Relaxed point defects in MnRu3Ga4 (Im-3m)

Each is one defect in a periodic cell, named by the atoms that it adds and removes. Nearby atoms may have rearranged, and its site needn't be the most stable one. Unless it was free, the lattice is the bulk crystal's, which may come from another functional.

One Mn vacancy (Ga32Mn7Ru24, net moment 4.5 μB), relaxed in r2SCAN:
63
Lattice="0 6.0191 -6.0191 6.0191 -6.0191 12.0383 18.0574 -18.0574 12.0383" pbc="T T T"
Ga 1.419 1.431 -1.419
Ru 3.117 -0.001 -0.001
Ga 1.419 -1.419 1.431
Ga 4.505 -1.536 1.515
Ru 9.028 -6.019 3.01
Mn 2.971 -2.971 3.048
Ru 6.032 -2.98 3.039
Ru 3.01 0.002 3.009
Ga 10.531 -7.536 4.502
Ga 4.505 -4.505 4.483
Ga 7.528 -4.535 4.511
Ga 4.588 -1.419 4.6
Ru 9.028 -9.028 6.019
Ru 12.038 -9 6.019
Mn 6.014 -6.014 6.024
Ru 9.057 -6.018 6.02
Ru 6.02 -3.117 6.019
Ru 3.01 -3.01 6.021
Ga 10.521 -10.521 7.537
Ga 13.523 -10.529 7.528
Ga 7.528 -7.528 7.503
Ga 10.521 -7.526 7.536
Ga 4.511 -4.511 7.527
Ga 7.555 -4.505 7.534
Ru 6.02 -6.02 8.921
Ru 15.077 -12.028 9
Ru 12.038 -9.028 9.029
Ru 6.017 -3.01 9.028
Ru 12.038 -12.038 9.057
Mn 8.974 -8.974 9.084
Ru 9 -6.032 9.058
Ga 13.565 -13.565 10.511
Ga 16.521 -13.553 10.523
Ga 10.521 -10.521 10.531
Ga 13.555 -10.531 10.521
Ga 10.554 -7.528 10.53
Ga 7.412 -7.412 10.645
Ru 15.077 -15.077 12.049
Ru 18.057 -14.94 12.038
Mn 12.04 -12.04 12.037
Ru 15.019 -12.038 12.038
Ru 12.038 -9.057 12.039
Ru 9 -9 12.026
Ga 16.662 -16.662 13.434
Ga 19.487 -16.639 13.457
Ga 13.555 -13.555 13.545
Ga 16.549 -13.523 13.547
Ga 10.513 -10.513 13.564
Ga 13.545 -10.521 13.556
Mn 15.1 -15.1 14.995
Ru 18.047 -15.077 15.019
Ru 12.038 -12.038 15.02
Ru 18.057 -18.057 15.156
Ga 19.567 -19.567 16.548
Ga 19.572 -16.521 16.543
Ga 13.555 -13.555 16.54
Ga 16.549 -16.549 16.573
Mn 18.063 -18.063 18.052
Ru 20.959 -18.057 18.057
Ga 22.658 -19.487 19.476
Ga 19.572 -19.572 19.594
Mn 21.107 -21.107 21.027
Ga 22.658 -22.658 22.647
